Relaxed structures: Fm-3m NaCl(100) on P4/nmm AgLaOS(102)

3 cells of NaCl(100) on 1 of AgLaOS(102), with [011] along [010]; the film is strained by +3.2% and +2.9% in the plane and −1.0% along its normal. The learned potential PET-MAD placed the film on the substrate, for up to three pairs of terminations. DFT then relaxed up to 6 Å on each side of the interface, with the rest of the substrate held and the rest of the film rigid, and the same atoms of each slab alone.

The interface (12 Ag, 21 Cl, 12 La, 21 Na, 12 O and 12 S atoms), relaxed in r2SCAN+rVV10:
90
Lattice="4.0521 0 0 0 12.118 0 0 0 50.4" pbc="T T F"
O 0.002 4.626 7.547
S 0.002 1.232 7.811
Ag 0.003 10.714 7.842
La 2.024 3.716 8.281
La 0 6.855 8.28
S 2.029 9.266 8.403
Ag 2.027 0.139 8.994
O 2.026 5.942 9.031
Ag 4.051 1.325 10.502
O 0.001 7.306 10.536
S 0.005 3.929 10.845
La 4.05 9.608 11.174
La 2.025 6.397 11.382
S 2.028 12.057 11.656
Ag 2.025 2.601 12.018
O 2.026 8.682 11.99
Ag 0 3.988 13.5
O 0 10.047 13.5
S 0 6.635 13.844
La 0 0.2 14.183
La 2.026 9.132 14.324
S 2.026 2.696 14.662
Ag 2.026 5.343 15.006
O 2.026 11.402 15.006
O 0 0.639 16.513
Ag 0 6.698 16.513
S 0 9.345 16.857
La 0 2.909 17.195
La 2.026 11.842 17.336
S 2.026 5.406 17.675
O 2.026 1.994 18.019
Ag 2.026 8.053 18.019
O 0 3.36 19.531
Ag 4.044 9.376 19.526
S 0.002 12.069 19.835
La 0.005 5.634 20.188
La 2.028 2.428 20.349
S 2.034 8.088 20.713
Ag 2.005 10.741 20.945
O 2.027 4.72 21.024
Ag 4.01 11.951 22.498
O 0.023 6.081 22.555
S 3.958 2.666 23.018
La 2.04 5.151 23.309
La 0.045 8.31 23.319
S 2.023 10.747 23.606
Ag 1.942 1.303 23.723
O 2.08 7.372 24.095
Cl 0.298 4.988 26.091
Na 2.364 11.076 26.309
Cl 0.47 0.981 26.431
Na 2.534 2.849 26.399
Na 2.203 7.183 26.354
Cl 0.187 9.047 26.393
Na 0.331 5.023 29.047
Na 0.359 0.953 29.121
Cl 2.382 3.036 29.101
Cl 2.334 7.006 29.087
Na 0.315 9.068 29.111
Cl 2.364 11.064 29.118
Cl 0.334 0.977 31.856
Na 2.36 2.997 31.856
Cl 0.334 5.016 31.856
Na 2.36 7.036 31.856
Cl 0.334 9.056 31.856
Na 2.36 11.075 31.856
Na 0.334 0.977 34.603
Cl 2.36 2.997 34.603
Na 0.334 5.016 34.603
Cl 2.36 7.036 34.603
Na 0.334 9.056 34.603
Cl 2.36 11.075 34.603
Cl 0.334 0.977 37.35
Na 2.36 2.997 37.35
Cl 0.334 5.016 37.35
Na 2.36 7.036 37.35
Cl 0.334 9.056 37.35
Na 2.36 11.075 37.35
Na 0.346 0.982 40.119
Cl 2.36 2.994 40.088
Na 0.346 5.021 40.119
Cl 2.36 7.034 40.088
Na 0.346 9.061 40.119
Cl 2.36 11.073 40.088
Na 2.364 2.995 42.797
Na 2.364 7.035 42.797
Na 2.364 11.074 42.797
Cl 0.336 0.973 42.897
Cl 0.336 5.013 42.897
Cl 0.336 9.052 42.897

The strained slab of Fm-3m NaCl(100) alone (21 Cl and 21 Na atoms), relaxed in r2SCAN+rVV10:
42
Lattice="4.0521 0 0 0 12.118 0 0 0 30.24" pbc="T T F"
Cl 0.334 0.991 6.828
Cl 0.341 5.026 6.824
Cl 0.338 9.069 6.831
Na 2.38 3.012 6.926
Na 2.361 7.043 6.929
Na 2.365 11.088 6.929
Na 0.336 0.993 9.599
Cl 2.361 3.012 9.634
Na 0.336 5.029 9.6
Cl 2.361 7.05 9.632
Na 0.336 9.069 9.599
Cl 2.36 11.091 9.635
Cl 0.333 0.996 12.374
Na 2.358 3.016 12.374
Cl 0.333 5.035 12.374
Na 2.358 7.055 12.374
Cl 0.333 9.075 12.374
Na 2.358 11.094 12.374
Na 0.333 0.996 15.121
Cl 2.358 3.016 15.121
Na 0.333 5.035 15.121
Cl 2.358 7.055 15.121
Na 0.333 9.075 15.121
Cl 2.358 11.094 15.121
Cl 0.333 0.996 17.868
Na 2.358 3.016 17.868
Cl 0.333 5.035 17.868
Na 2.358 7.055 17.868
Cl 0.333 9.075 17.868
Na 2.358 11.094 17.868
Na 0.344 1.001 20.637
Cl 2.358 3.013 20.606
Na 0.344 5.04 20.637
Cl 2.358 7.053 20.606
Na 0.344 9.08 20.637
Cl 2.358 11.092 20.606
Na 2.362 3.014 23.315
Na 2.362 7.054 23.315
Na 2.362 11.093 23.315
Cl 0.334 0.992 23.416
Cl 0.334 5.032 23.416
Cl 0.334 9.071 23.416
